Relaxed structures from a DFT study of these cases:
- an O vacancy near the interface of amorphous HfO2 on amorphous InGaZnO4
- an O vacancy with added 2 F near the interface of amorphous HfO2 on amorphous InGaZnO4

They can include metastable forms and reference structures, such as a clean host or a free molecule. Learned potentials proposed many of the starting structures, and made any amorphous part.

A periodic cell (F2Ga20Hf40In20O159Zn20), relaxed in r2SCAN:
261
Lattice="11 0 0 0 11 0 0 0 26.3517" pbc="T T T"
O 7.905 1.045 0.045
O 6.072 8.406 0.091
In 1.74 9.332 0.225
O 5.206 0.09 0.464
O 4.375 5.726 0.453
Ga 0.87 4.36 0.722
O 3.443 8.276 0.685
In 9.543 2.168 0.906
O 10.382 5.613 0.87
Zn 5.253 2.03 1.004
O 0.225 7.978 1.114
O 7.643 9.78 1.527
Zn 6.998 7.51 1.585
O 7.192 5.434 1.692
In 4.851 9.569 1.815
O 0.754 10.305 1.839
In 1.889 1.05 1.911
In 9.71 9.577 1.857
O 0.773 2.857 1.986
O 1.849 5.385 1.985
Zn 7.288 0.6 2.054
O 3.671 2.15 2.181
Ga 9.006 5.52 2.223
In 3.653 6.601 2.248
O 6.668 2.421 2.333
O 8.806 7.465 2.291
Ga 0.661 6.786 2.467
O 9.28 0.85 2.644
O 9.242 3.67 2.629
O 5.386 7.754 2.777
O 3.21 10.451 2.819
Zn 2.941 3.77 2.86
Zn 6.23 4.194 2.906
O 1.988 7.837 3.138
O 4.526 4.833 3.433
O 5.855 10.862 3.362
O 10.471 5.938 3.632
Ga 1.624 9.626 3.568
Zn 4.242 0.938 3.7
In 0.108 3.853 3.794
Zn 8.193 2.438 3.859
O 10.361 9.285 3.919
O 1.234 0.624 4.088
O 7.697 5.976 4.52
In 9.152 7.597 4.512
In 10.208 0.36 4.603
O 1.999 4 4.559
In 5.824 7.184 4.745
Ga 6.861 10.371 4.79
O 3.703 6.78 4.863
O 6.783 3.261 5
O 7.325 8.65 4.959
O 8.184 0.657 5.214
O 10.152 2.624 5.156
O 3.744 1.76 5.361
O 2.118 9.44 5.414
In 3.696 4.759 5.498
Ga 7.284 4.792 5.869
Zn 5.452 2.136 6.024
Ga 3.015 7.967 6.039
In 2.051 0.618 6.075
O 5.958 0.075 6.245
O 5.665 5.594 6.29
O 9.914 7.495 6.478
O 0.002 10.715 6.487
O 4.78 8.41 6.646
Zn 0.411 8.767 6.757
Ga 10.586 3.013 6.911
Ga 7.725 0.892 7.084
O 0.057 4.732 7.332
O 1.836 7.368 7.294
O 8.33 4.842 7.388
Ga 4.907 10.083 7.402
O 0.985 1.921 7.542
O 3.312 4.435 7.505
Ga 9.751 6.055 7.565
O 6.452 2.189 7.682
Zn 5.621 6.944 7.708
O 3.197 10.738 7.689
O 9.173 2.113 7.758
Zn 1.744 5.54 7.94
O 8.514 10.498 7.987
In 10.418 0.334 8.441
O 7.219 7.202 8.739
O 0.639 9.448 8.781
In 7.774 3.393 8.912
O 5.867 10.343 8.897
Zn 1.999 2.271 9.094
Ga 4.191 4.517 9.213
O 4.522 6.397 9.181
In 7.594 9.149 9.248
Ga 2.403 10.024 9.228
Zn 5.411 1.296 9.338
O 10.277 6.571 9.309
O 3.882 2.7 9.55
O 2.349 5.386 9.947
O 3.636 8.881 9.95
O 6.104 4.449 10.044
Ga 10.954 8.232 10.004
O 1.947 0.485 10.17
O 7.037 1.89 10.264
O 9.985 0.863 10.38
Ga 3.147 7.113 10.397
O 9.331 8.898 10.535
O 8.989 3.918 10.572
In 6.29 6.569 10.6
Ga 9.586 5.645 10.764
O 4.653 0.492 10.943
O 1.271 2.75 10.877
O 1.42 7.824 11.057
O 6.487 8.767 11.097
Ga 4.863 9.718 11.189
In 8.204 0.677 11.389
Ga 1.63 4.423 11.432
Zn 0.531 0.543 11.521
In 3.271 1.862 11.539
Zn 6.765 3.347 11.636
O 8.161 6.365 11.679
O 4.463 6.707 11.76
O 10.993 5.191 11.886
O 3.368 4.016 12.125
In 9.864 3.224 12.472
In 8.684 8.417 12.49
O 0.37 9.932 12.596
O 7.937 2.268 12.851
Ga 1.141 8.312 12.932
O 4.201 9.279 12.874
Ga 3.767 5.553 12.982
O 8.373 10.451 12.973
F 5.947 0.491 13.183
O 10.785 1.536 13.171
F 6.117 4.506 13.167
O 2.671 1.075 13.349
O 10.501 7.441 13.347
O 2.181 6.614 13.415
O 1.125 3.881 13.666
Zn 5.648 8.432 13.739
Zn 7.896 5.902 13.807
O 7.33 7.71 13.865
Zn 10.188 10.711 13.91
O 9.43 4.629 13.992
Zn 3.336 10.398 14.146
Hf 0.282 5.698 14.158
Hf 1.38 2.088 14.504
Hf 7.241 0.972 14.616
O 4.305 5.646 14.734
O 1.875 8.803 14.735
O 5.554 2.328 15.201
Hf 5.615 4.292 15.45
Hf 3.081 7.287 15.398
O 8.795 10.879 15.393
O 0.532 0.287 15.503
O 4.813 8.319 15.522
O 7.346 5.153 15.572
O 8.351 2.399 15.698
O 1.687 5.772 15.826
O 2.797 2.628 15.914
O 10.214 5.997 15.912
O 5.993 10.89 15.88
O 0.009 2.769 15.971
O 3.185 10.803 16.043
Hf 9.178 4.243 16.184
Hf 9.845 1.143 16.531
Hf 4.469 1.251 16.604
Hf 1.284 9.786 16.713
O 7.558 7.84 16.951
Hf 6.026 9.151 17.04
O 10.81 8.27 17.118
O 2.435 7.923 17.215
O 5.383 4.428 17.379
Hf 0.581 6.418 17.436
Hf 1.71 3.325 17.543
O 10.863 4.351 17.686
O 10.321 10.602 17.8
O 8.285 4.638 17.944
O 5.856 1.58 18.08
O 5.165 7.556 18.091
Hf 9.029 8.713 18.143
Hf 6.771 6.154 18.203
O 9.262 1.952 18.316
O 3.44 2.306 18.326
O 7.554 10.114 18.335
O 2.116 10.324 18.398
O 4.896 10.121 18.54
O 2.092 5.154 18.559
O 0.958 1.981 18.755
Hf 3.523 8.574 19.064
Hf 5.215 3.291 19.192
Hf 9.784 3.736 19.299
O 10.586 6.221 19.323
O 8.137 7.206 19.292
Hf 6.288 0.32 19.726
Hf 9.834 0.424 19.668
Hf 2.569 0.863 19.745
O 1.672 7.809 19.742
O 5.824 5.346 19.761
O 9.999 9.122 19.933
O 6.831 2.566 20.219
O 4.565 1.318 20.424
Hf 1.373 5.799 20.37
O 8.615 4.768 20.519
O 8.143 0.099 20.726
O 0.584 0.215 20.697
O 0.37 4.09 20.732
O 4.256 7.659 20.718
O 2.992 9.968 20.653
O 9.718 2.192 20.784
O 4.146 3.873 20.814
Hf 9.263 6.64 20.957
Hf 0.8 9.147 21.081
O 2.278 2.066 21.413
O 6.002 9.978 21.463
Hf 4.663 5.765 21.607
Hf 7.527 3.605 21.794
O 0.147 7.064 21.771
Hf 0.391 2.303 21.905
O 7.953 7.842 21.884
O 2.534 5.95 21.989
Hf 4.131 2.373 22.346
O 6.5 5.256 22.313
Hf 4.196 9.252 22.29
Hf 7.917 9.803 22.344
O 2.098 8.704 22.63
O 10.104 9.593 22.55
O 4.024 0.255 22.861
O 6.167 2.46 22.91
O 8.932 5.605 22.861
O 5.101 7.421 23.129
O 4.153 4.323 23.23
O 8.733 2.911 23.273
O 0.613 0.856 23.466
O 0.422 3.446 23.55
Hf 1.533 6.976 23.463
Hf 7.242 6.762 23.589
O 8.523 0.157 23.954
O 7.275 8.81 24.088
O 3.274 2.154 24.322
Hf 9.691 4.437 24.38
Hf 10.395 10.45 24.368
O 3.963 9.29 24.538
O 6.128 0.328 24.568
Hf 7.332 1.999 24.584
O 0.085 6.045 24.598
O 2.946 6.35 24.713
Hf 4.132 0.268 24.884
O 5.895 5.855 24.908
O 0.61 8.652 24.882
Hf 1.208 2.077 25.023
Hf 3.999 4.358 25.195
O 8.491 6.378 25.256
Hf 4.571 7.424 25.343
O 8.236 3.617 25.63
O 5.572 3.083 25.748
Hf 7.265 10.032 25.78
O 10.798 0.814 25.927
O 10.741 3.345 25.938
Hf 10.156 7.304 25.867
O 9.3 9.278 25.888
O 2.256 3.71 26.022
O 2.385 0.406 26.117
Zn 6.826 4.814 26.262

A periodic cell (F2Ga20Hf40In20O159Zn20), relaxed in r2SCAN:
261
Lattice="11 0 0 0 11 0 0 0 26.3517" pbc="T T T"
O 7.923 1.066 0.04
O 6.077 8.417 0.091
In 1.74 9.347 0.227
O 5.217 0.096 0.465
O 4.365 5.741 0.451
Ga 0.857 4.36 0.726
O 3.444 8.29 0.685
In 9.573 2.15 0.928
O 10.376 5.618 0.862
Zn 5.253 2.039 1.006
O 0.222 7.985 1.115
O 7.655 9.791 1.52
Zn 6.996 7.508 1.583
O 7.193 5.434 1.689
In 4.859 9.573 1.817
O 0.756 10.31 1.847
In 1.895 1.052 1.921
In 9.712 9.569 1.869
O 0.754 2.848 1.983
O 1.844 5.381 1.989
Zn 7.289 0.604 2.054
O 3.673 2.153 2.188
Ga 9.007 5.519 2.221
O 6.669 2.42 2.335
In 3.654 6.602 2.257
O 8.801 7.465 2.298
Ga 0.662 6.789 2.468
O 9.243 3.67 2.64
O 9.282 0.849 2.661
O 5.387 7.754 2.782
O 3.219 10.454 2.821
Zn 2.949 3.778 2.862
Zn 6.241 4.192 2.913
O 1.992 7.838 3.134
O 4.536 4.827 3.434
O 5.864 10.861 3.366
O 10.473 5.938 3.63
Ga 1.638 9.627 3.577
Zn 4.25 0.94 3.708
In 0.108 3.85 3.808
Zn 8.197 2.427 3.866
O 10.36 9.277 3.926
O 1.247 0.613 4.101
O 7.696 5.959 4.53
In 9.149 7.586 4.522
In 10.219 0.353 4.614
O 2.005 3.99 4.559
In 5.822 7.162 4.752
Ga 6.867 10.361 4.795
O 3.698 6.751 4.859
O 6.792 3.239 5.009
O 7.322 8.636 4.963
O 8.193 0.641 5.225
O 10.176 2.611 5.178
O 3.75 1.756 5.373
O 2.14 9.426 5.419
In 3.699 4.732 5.516
Ga 7.29 4.769 5.882
Zn 5.463 2.114 6.04
Ga 3.016 7.938 6.038
In 2.064 0.603 6.095
O 5.957 0.055 6.248
O 5.66 5.561 6.289
O 9.913 7.478 6.487
O 0.021 10.689 6.484
O 4.786 8.363 6.648
Zn 0.421 8.738 6.769
Ga 10.597 2.999 6.944
Ga 7.747 0.884 7.097
O 1.843 7.338 7.298
O 0.065 4.721 7.35
O 8.343 4.802 7.393
Ga 4.915 10.042 7.391
O 3.318 4.408 7.532
O 1 1.896 7.583
Ga 9.747 6.037 7.579
O 6.46 2.165 7.699
Zn 5.607 6.891 7.726
O 3.213 10.707 7.702
O 9.181 2.087 7.767
Zn 1.753 5.514 7.971
O 8.523 10.482 8.005
In 10.438 0.312 8.427
O 7.242 7.107 8.714
O 0.662 9.437 8.783
O 5.883 10.255 8.887
In 7.777 3.383 8.965
Zn 2.003 2.194 9.17
Ga 4.192 4.457 9.247
O 4.542 6.332 9.218
In 7.606 9.062 9.197
Ga 2.431 9.986 9.246
Zn 5.448 1.237 9.319
O 10.306 6.598 9.305
O 3.897 2.643 9.589
O 2.356 5.35 9.997
Ga 10.955 8.253 10.02
O 3.647 8.811 9.95
O 6.093 4.36 10.125
O 2.011 0.42 10.237
O 7.071 1.84 10.258
O 10.091 0.859 10.369
Ga 3.151 7.064 10.436
O 9.165 3.894 10.454
O 9.318 8.924 10.522
In 6.312 6.474 10.61
Ga 9.648 5.629 10.745
O 4.7 0.4 10.898
O 1.316 2.683 10.951
O 1.415 7.855 11.092
O 6.511 8.64 11.05
Ga 4.923 9.632 11.136
In 8.318 0.652 11.32
Ga 1.673 4.355 11.496
Zn 0.604 0.522 11.576
In 3.396 1.796 11.612
O 8.205 6.322 11.656
Zn 6.543 3.094 11.751
O 4.472 6.697 11.799
O 0.036 5.173 11.895
O 3.434 3.968 12.156
In 9.906 3.215 12.403
In 8.63 8.42 12.453
O 0.152 9.883 12.58
O 8.051 2.239 12.814
Ga 1.048 8.311 12.943
O 4.37 9.384 12.897
O 8.04 10.451 12.912
F 5.673 1.562 12.986
Ga 3.774 5.526 13.004
O 10.758 1.503 13.168
F 6.148 4.471 13.225
O 2.598 0.99 13.338
O 10.461 7.385 13.347
O 2.177 6.578 13.418
O 1.156 3.843 13.662
Zn 7.934 5.846 13.748
Zn 5.697 8.395 13.765
O 7.361 7.651 13.862
Zn 10.023 10.731 13.871
O 9.453 4.582 13.983
Hf 0.283 5.663 14.148
Zn 3.333 10.351 14.163
Hf 7.134 1.139 14.531
Hf 1.333 2.036 14.507
O 1.862 8.809 14.665
O 4.294 5.647 14.758
O 5.498 2.38 15.341
O 8.686 10.966 15.284
Hf 3.049 7.28 15.375
O 0.452 0.277 15.503
Hf 5.63 4.339 15.486
O 4.785 8.301 15.509
O 7.364 5.193 15.569
O 8.232 2.435 15.68
O 5.91 10.903 15.725
O 1.677 5.762 15.833
O 2.727 2.557 15.943
O 10.919 2.766 15.933
O 10.207 5.998 15.901
O 3.117 10.772 16.05
Hf 9.166 4.261 16.176
Hf 9.755 1.154 16.488
Hf 4.421 1.216 16.653
Hf 1.25 9.805 16.709
O 7.528 7.877 16.941
Hf 5.992 9.193 16.995
O 10.773 8.282 17.114
O 2.401 7.948 17.188
O 5.392 4.52 17.413
Hf 0.56 6.432 17.427
Hf 1.692 3.331 17.551
O 10.859 4.358 17.669
O 10.232 10.624 17.764
O 8.282 4.682 17.943
O 5.854 1.622 18.075
O 5.159 7.633 18.103
Hf 8.997 8.75 18.133
Hf 6.759 6.2 18.207
O 9.243 1.993 18.285
O 3.43 2.34 18.345
O 7.485 10.143 18.297
O 4.816 10.227 18.43
O 2.035 10.349 18.412
O 2.084 5.166 18.557
O 0.935 1.995 18.766
Hf 3.499 8.616 19.049
Hf 5.214 3.334 19.192
Hf 9.773 3.771 19.288
O 10.578 6.222 19.318
O 8.139 7.245 19.291
Hf 9.846 0.467 19.646
Hf 6.285 0.366 19.708
O 1.664 7.829 19.728
Hf 2.56 0.888 19.757
O 5.819 5.401 19.778
O 9.999 9.17 19.91
O 6.825 2.597 20.218
O 4.562 1.343 20.425
Hf 1.371 5.817 20.363
O 8.598 4.795 20.512
O 2.999 9.999 20.635
O 8.148 0.122 20.691
O 0.577 0.246 20.71
O 0.361 4.117 20.736
O 4.242 7.698 20.704
O 9.711 2.224 20.764
O 4.149 3.901 20.816
Hf 9.259 6.655 20.955
Hf 0.783 9.171 21.069
O 2.273 2.094 21.416
O 6.001 10.002 21.434
Hf 4.661 5.801 21.607
Hf 7.528 3.632 21.799
O 0.141 7.091 21.76
Hf 0.379 2.328 21.903
O 7.954 7.862 21.88
O 2.531 5.977 21.982
Hf 4.132 2.398 22.347
O 6.493 5.276 22.321
Hf 4.195 9.274 22.28
Hf 7.914 9.826 22.324
O 10.101 9.607 22.538
O 2.094 8.732 22.612
O 4.029 0.275 22.857
O 6.171 2.484 22.911
O 8.924 5.615 22.854
O 5.096 7.443 23.115
O 4.146 4.343 23.231
O 8.753 2.916 23.253
O 0.607 0.874 23.462
Hf 1.531 7.005 23.457
O 0.428 3.463 23.553
Hf 7.238 6.784 23.589
O 8.525 0.176 23.938
O 7.263 8.841 24.071
O 3.272 2.169 24.321
Hf 9.691 4.451 24.372
Hf 10.393 10.461 24.361
O 3.965 9.308 24.531
O 6.132 0.353 24.571
Hf 7.348 2.014 24.575
O 0.082 6.064 24.584
O 2.94 6.374 24.708
Hf 4.137 0.284 24.883
O 5.889 5.883 24.908
O 0.616 8.667 24.877
Hf 1.208 2.086 25.022
Hf 3.988 4.374 25.196
O 8.489 6.414 25.247
Hf 4.565 7.443 25.345
O 8.212 3.656 25.587
O 5.557 3.104 25.758
Hf 7.267 10.047 25.777
O 10.809 0.808 25.927
O 10.724 3.343 25.937
Hf 10.158 7.318 25.86
O 9.3 9.288 25.872
O 2.243 3.723 26.02
O 2.393 0.419 26.121
Zn 6.803 4.821 26.262

A periodic cell (F2Ga20Hf40In20O159Zn20), relaxed in r2SCAN:
261
Lattice="11 0 0 0 11 0 0 0 26.3517" pbc="T T T"
O 7.912 1.044 0.031
O 6.088 8.402 0.075
In 1.75 9.332 0.218
O 5.216 0.086 0.448
O 4.391 5.728 0.437
Ga 0.883 4.365 0.711
O 3.456 8.277 0.673
In 9.544 2.176 0.895
O 10.392 5.616 0.864
Zn 5.266 2.029 0.99
O 0.232 7.982 1.104
O 7.654 9.781 1.514
Zn 7.012 7.514 1.577
O 7.207 5.437 1.685
In 4.861 9.573 1.807
O 0.761 10.311 1.827
In 1.898 1.056 1.901
In 9.719 9.578 1.852
Zn 7.298 0.598 2.049
O 0.792 2.869 1.98
O 1.865 5.396 1.965
O 3.684 2.151 2.166
Ga 9.02 5.523 2.221
In 3.67 6.602 2.241
O 6.683 2.421 2.317
O 8.818 7.469 2.29
Ga 0.674 6.789 2.458
O 9.286 0.854 2.638
O 9.253 3.671 2.628
Zn 2.944 3.772 2.841
O 5.402 7.759 2.767
O 3.219 10.46 2.801
Zn 6.246 4.193 2.895
O 1.998 7.847 3.127
O 4.538 4.825 3.41
O 5.866 10.865 3.357
O 10.486 5.941 3.624
Ga 1.632 9.637 3.555
Zn 4.251 0.943 3.691
In 0.117 3.852 3.795
Zn 8.198 2.44 3.857
O 10.371 9.29 3.913
O 1.238 0.636 4.077
O 2.012 4.011 4.544
O 7.712 5.977 4.522
In 9.165 7.598 4.513
In 10.215 0.365 4.6
In 5.842 7.189 4.74
O 3.72 6.776 4.829
Ga 6.869 10.379 4.791
O 6.789 3.263 4.996
O 7.339 8.658 4.951
O 8.192 0.664 5.219
O 10.171 2.626 5.166
O 3.753 1.764 5.352
O 2.147 9.463 5.389
In 3.721 4.753 5.473
Ga 7.294 4.79 5.873
Zn 5.454 2.138 6.038
Ga 3.021 7.972 5.991
In 2.056 0.627 6.069
O 5.96 0.077 6.244
O 5.671 5.596 6.277
O 9.908 7.5 6.486
O 0.01 10.707 6.48
O 4.783 8.399 6.628
Zn 0.414 8.763 6.759
Ga 10.598 3.019 6.927
Ga 7.734 0.909 7.092
O 1.84 7.374 7.242
O 0.05 4.746 7.336
O 8.331 4.837 7.397
Ga 4.897 10.076 7.381
O 3.333 4.419 7.48
O 0.999 1.916 7.556
Ga 9.739 6.066 7.584
O 6.455 2.193 7.69
Zn 5.601 6.931 7.711
O 3.19 10.729 7.683
O 9.184 2.115 7.764
Zn 1.758 5.541 7.878
O 8.505 10.512 8.012
In 10.423 0.339 8.43
O 7.209 7.167 8.729
O 0.631 9.454 8.786
In 7.782 3.404 8.947
O 5.845 10.299 8.889
Zn 2.017 2.198 9.137
Ga 4.214 4.481 9.179
O 4.516 6.358 9.19
In 7.573 9.116 9.223
Ga 2.399 10.015 9.225
O 10.24 6.63 9.324
Zn 5.451 1.253 9.369
O 3.902 2.678 9.564
O 2.262 5.44 9.86
O 3.62 8.85 9.935
Ga 10.915 8.284 10.034
O 6.094 4.418 10.062
O 2.029 0.457 10.221
O 7.099 1.87 10.242
O 10.077 0.861 10.388
Ga 3.112 7.097 10.379
O 9.074 3.93 10.536
In 6.274 6.528 10.615
O 9.289 8.981 10.557
Ga 9.578 5.675 10.776
O 1.252 2.723 10.877
O 4.765 0.452 11.011
O 1.384 7.87 11.085
O 6.479 8.696 11.075
Ga 4.872 9.668 11.149
In 8.303 0.673 11.344
Ga 1.558 4.44 11.299
Zn 0.627 0.603 11.582
In 3.4 1.908 11.603
Zn 6.525 3.214 11.684
O 8.159 6.401 11.676
O 4.414 6.744 11.761
O 10.984 5.213 11.906
O 3.233 4.12 12.052
In 9.802 3.245 12.469
In 8.61 8.463 12.488
O 0.199 9.926 12.576
F 5.12 2.411 12.731
O 7.882 2.218 12.868
Ga 1.044 8.326 12.945
O 4.312 9.389 12.908
Ga 3.68 5.588 12.964
O 8.004 10.515 12.983
O 10.688 1.544 13.197
F 6.275 4.689 13.229
O 2.503 0.994 13.257
O 2.127 6.647 13.438
O 10.434 7.438 13.365
O 1.063 3.871 13.727
Zn 7.896 5.922 13.831
Zn 5.675 8.455 13.774
O 7.351 7.733 13.92
Zn 10.136 10.719 13.925
O 9.392 4.622 14.013
Zn 3.246 10.385 14.128
Hf 0.26 5.692 14.16
Hf 1.345 2.081 14.492
Hf 7.303 1.036 14.596
O 4.258 5.62 14.708
O 1.856 8.83 14.704
O 5.624 2.317 15.245
Hf 5.621 4.299 15.401
Hf 3.055 7.276 15.373
O 8.805 10.892 15.36
O 0.522 0.275 15.504
O 4.793 8.277 15.521
O 8.359 2.376 15.701
O 7.336 5.188 15.667
O 5.981 10.851 15.709
O 1.674 5.763 15.829
O 2.801 2.593 15.878
O 10.202 5.989 15.929
O 0.009 2.747 15.999
O 3.178 10.79 16.032
Hf 9.181 4.249 16.207
Hf 9.864 1.134 16.55
Hf 4.472 1.234 16.58
Hf 1.278 9.778 16.712
O 7.558 7.844 16.924
Hf 6.024 9.148 16.992
O 10.804 8.26 17.113
O 2.426 7.922 17.194
O 5.356 4.418 17.339
Hf 0.588 6.415 17.445
Hf 1.723 3.317 17.52
O 10.875 4.345 17.686
O 10.327 10.588 17.798
O 5.87 1.561 18.041
O 8.299 4.601 17.974
Hf 6.777 6.132 18.137
O 5.183 7.56 18.07
Hf 9.02 8.697 18.133
O 9.275 1.938 18.322
O 3.451 2.293 18.294
O 7.549 10.113 18.294
O 2.113 10.313 18.392
O 4.891 10.13 18.476
O 2.104 5.142 18.552
O 0.973 1.977 18.74
Hf 3.536 8.566 19.041
Hf 5.225 3.286 19.155
Hf 9.81 3.725 19.308
O 10.598 6.2 19.326
O 8.148 7.175 19.256
Hf 6.296 0.315 19.698
Hf 9.847 0.408 19.67
Hf 2.584 0.854 19.726
O 5.845 5.326 19.717
O 1.683 7.794 19.717
O 10 9.103 19.924
O 6.839 2.545 20.186
O 4.574 1.308 20.395
Hf 1.389 5.784 20.366
O 8.649 4.751 20.541
O 3.016 9.955 20.628
O 8.147 0.088 20.701
O 0.601 0.198 20.686
O 0.398 4.073 20.73
O 4.269 7.646 20.691
O 9.737 2.172 20.786
O 4.166 3.865 20.791
Hf 9.269 6.64 20.946
Hf 0.813 9.129 21.062
O 2.293 2.054 21.394
O 6.007 9.973 21.435
Hf 4.68 5.758 21.582
Hf 7.517 3.587 21.767
O 0.162 7.06 21.758
Hf 0.41 2.289 21.901
O 7.947 7.844 21.856
O 2.551 5.948 21.98
Hf 4.141 2.366 22.329
O 6.517 5.252 22.288
Hf 4.21 9.245 22.271
Hf 7.923 9.8 22.328
O 10.107 9.591 22.535
O 2.109 8.7 22.61
O 4.036 0.247 22.843
O 6.17 2.443 22.888
O 8.953 5.641 22.865
O 5.113 7.417 23.107
O 4.168 4.316 23.21
O 8.723 2.928 23.258
O 0.631 0.848 23.458
O 0.424 3.437 23.541
Hf 1.544 6.975 23.455
Hf 7.254 6.763 23.574
O 8.534 0.161 23.936
O 7.288 8.809 24.071
O 3.283 2.149 24.303
Hf 9.698 4.438 24.367
Hf 10.401 10.448 24.356
O 3.974 9.285 24.521
O 6.137 0.325 24.553
Hf 7.334 2.001 24.575
O 0.098 6.043 24.592
O 2.96 6.346 24.698
Hf 4.14 0.262 24.868
O 5.905 5.849 24.887
O 0.623 8.649 24.869
Hf 1.218 2.075 25.018
Hf 4.015 4.357 25.178
O 8.494 6.378 25.258
Hf 4.584 7.422 25.332
O 8.251 3.614 25.626
O 5.586 3.077 25.727
Hf 7.275 10.032 25.768
O 10.801 0.816 25.913
O 10.754 3.349 25.93
Hf 10.165 7.302 25.858
O 9.309 9.277 25.872
O 2.27 3.709 26.008
O 2.393 0.406 26.103
Zn 6.849 4.828 26.248
